Relaxed crystal structures

GeTaN3 (R-3m), relaxed in r2SCAN:
{"group": "R-3m", "cell": {"a": 3.106, "c": 45.014}, "sites": [["Ge", "6c", 0, 0, 0.1226], ["Ta", "6c", 0, 0, 0.2798], ["N", "6c", 0, 0, 0.0813], ["N", "6c", 0, 0, 0.1985], ["N", "6c", 0, 0, 0.3674]]}

GeTaN3 (P61), relaxed in r2SCAN:
{"group": "P6_1", "cell": {"a": 5.929, "c": 14.577}, "sites": [["Ta", "6a", 0.3139, 0.3163, 0], ["Ge", "6a", -0.0092, 0.6685, 0.0297], ["N", "6a", 0.2334, 0.9503, 0.9663], ["N", "6a", 1.0346, 0.3821, 0.0168], ["N", "6a", 0.6789, 0.6275, -0.0104]]}

GeTaN3 (Pmn21), relaxed in r2SCAN:
{"group": "Pmn2_1", "cell": {"a": 3.134, "b": 9.69, "c": 4.038}, "sites": [["Ta", "2a", 0, 0.1036, 0], ["Ge", "2a", 0, 0.5907, 0.7057], ["N", "2a", 0, 0.0497, 0.5106], ["N", "2a", 0, 0.7641, 0.5267], ["N", "2a", 0, 0.4344, 0.4382]]}

GeTaN3 (Pnma), relaxed in r2SCAN:
{"group": "Pnma", "cell": {"a": 19.417, "b": 3.135, "c": 4.032}, "sites": [["Ta", "4c", 0.0518, 0.25, 0.2439], ["Ge", "4c", 0.2047, 0.75, 0.442], ["N", "4c", 0.0247, 0.25, 0.7517], ["N", "4c", 0.1178, 0.75, 0.2661], ["N", "4c", 0.2173, 0.25, 0.6748]]}

GeTaN3 (C2/m), relaxed in r2SCAN:
{"group": "C2/m", "cell": {"a": 15.712, "b": 3.11, "c": 12.515, "beta": 124.47}, "sites": [["Ta", "4i", 0.7596, 0, 0.8957], ["Ta", "4i", 0.9684, 0, 0.2726], ["Ge", "4i", 0.6308, 0, 0.564], ["Ge", "4i", 0.3383, 0, 0.7263], ["N", "4i", 0.6148, 0, 0.7023], ["N", "4i", 0.8295, 0, 0.0874], ["N", "4i", 0.0784, 0, 0.4688], ["N", "4i", 0.325, 0, 0.8655], ["N", "4i", 0.532, 0, 0.2387], ["N", "4i", 0.7715, 0, 0.6378]]}

GeTaN3 (R-3), relaxed in r2SCAN:
{"group": "R-3", "cell": {"a": 5.136, "c": 13.974}, "sites": [["Ta", "6c", 0, 0, 0.3615], ["Ge", "6c", 0, 0, 0.1475], ["N", "18f", 0.3098, 0.0055, 0.2475]]}

GaWN3 (Pmn21), relaxed in r2SCAN:
{"group": "Pmn2_1", "cell": {"a": 3.258, "b": 8.275, "c": 3.891}, "sites": [["W", "2a", 0, 0.1424, 0], ["Ga", "2a", 0, 0.59, 1.0094], ["N", "2a", 0, 0.0535, 0.4607], ["N", "2a", 0, 0.7578, 0.3494], ["N", "2a", 0, 0.3839, 0.259]]}

HfAsN3 (Pmn21), relaxed in r2SCAN:
{"group": "Pmn2_1", "cell": {"a": 3.253, "b": 9.933, "c": 4.166}, "sites": [["Hf", "2a", 0, 0.0926, 0], ["As", "2a", 0, 0.5953, 0.6587], ["N", "2a", 0, 0.0439, 0.5031], ["N", "2a", 0, 0.7516, 0.5103], ["N", "2a", 0, 0.4496, 0.3739]]}

HfAsN3 (C2/m), relaxed in r2SCAN:
{"group": "C2/m", "cell": {"a": 13.18, "b": 3.134, "c": 5.96, "beta": 100.96}, "sites": [["As", "4i", 0.0902, 0, 0.7866], ["Hf", "4i", 0.3441, 0, 0.6956], ["N", "4i", 0.1534, 0, 0.0744], ["N", "4i", 0.4873, 0, 0.254], ["N", "4i", 0.8285, 0, 0.4218]]}

GeTaN3 (P21/m), relaxed in r2SCAN:
{"group": "P2_1/m", "cell": {"a": 8.849, "b": 3.09, "c": 9.894, "beta": 115.43}, "sites": [["Ge", "2e", 0.0429, 0.25, 0.2511], ["Ge", "2e", 0.7055, 0.25, 0.8309], ["Ta", "2e", 0.334, 0.25, 0.8651], ["Ta", "2e", 0.6401, 0.25, 0.4553], ["N", "2e", 0.0829, 0.25, 0.7886], ["N", "2e", 0.1677, 0.25, 0.1411], ["N", "2e", 0.2059, 0.25, 0.4462], ["N", "2e", 0.5474, 0.25, 0.6289], ["N", "2e", 0.6176, 0.25, 0.9695], ["N", "2e", 0.655, 0.25, 0.257]]}
